Tetragonal CaPt2ZnSn from first principles

This crystal was modelled from CaPt2ZnSi (P4/nmm; itself a constructed crystal) by replacing Si by Sn.

Structure relaxed by r2SCAN in our DFT code. Relaxed separately: the hybrid HSE06 (our DFT code), PBEsol (our DFT code) and the machine-learned potential PET-OMat-S.

Computing times, on virtual CPUs of a shared AMD EPYC server
Method | k-points | One run
r2SCAN (our DFT code) | 7×7×3 | 46 s on 1 CPU
PBEsol (our DFT code) | 7×7×3 | 28 s on 1 CPU
r2SCAN-L (VASP) | 7×7×3 | not given
r2SCAN+D3(BJ) (our DFT code) | 7×7×3 | 80 s on 2 CPUs
HSE06 (our DFT code) | 7×7×3 | 52 s on 6 CPUs
PET-OMat-S | n/a | under 1 s on 1 CPU
One run is the wall time to compute the 10-atom cell from scratch, at fixed geometry with those k-points, plus any analysis of its bands, orbitals and charges, which differs between methods.

HSE06 tends to make a metal's bands too wide and its moments too large, so a GGA is often nearer to measurement. The density of states is a broadened average over interpolated bands, and can be 20% or more from the value at the Fermi level itself.

The crystal is tetragonal (P4/nmm). Its primitive cell in JSON:
{"lattice_angstrom": [[4.2266, 0.0, 0.0], [0.0, 4.2266, 0.0], [0.0, 0.0, 11.3413]], "species": ["Sn", "Sn", "Ca", "Ca", "Zn", "Zn", "Pt", "Pt", "Pt", "Pt"], "fractional": [[0.5, 0.0, 0.8588], [0.0, 0.5, 0.1412], [0.5, 0.0, 0.2754], [0.0, 0.5, 0.7246], [0.0, 0.0, 0.5], [0.5, 0.5, 0.5], [0.0, 0.0, 0.0], [0.5, 0.5, 0.0], [0.5, 0.0, 0.6289], [0.0, 0.5, 0.3711]]}

Property | r2SCAN | HSE06 | PBEsol | PET-OMat-S
Formation energy (eV/atom) | −0.760 | −0.784 | −0.685 | −0.703
Volume per atom (Å³) | 20.26 | 20.27 | 19.74 | 20.75
Bulk modulus (GPa) | n/a | 96 | 106 | 88
Density of states at E_F (states/eV per atom) | 0.50 | 0.40 | 0.45 | n/a
Highest phonon at Γ (cm⁻¹) | n/a | 216 | 220 | 203

It has no band gap in r2SCAN. It has none in HSE06 either.

At 0 K, r2SCAN finds almost no stiffness against one strain, though PBEsol finds no imaginary vibration at the zone centre.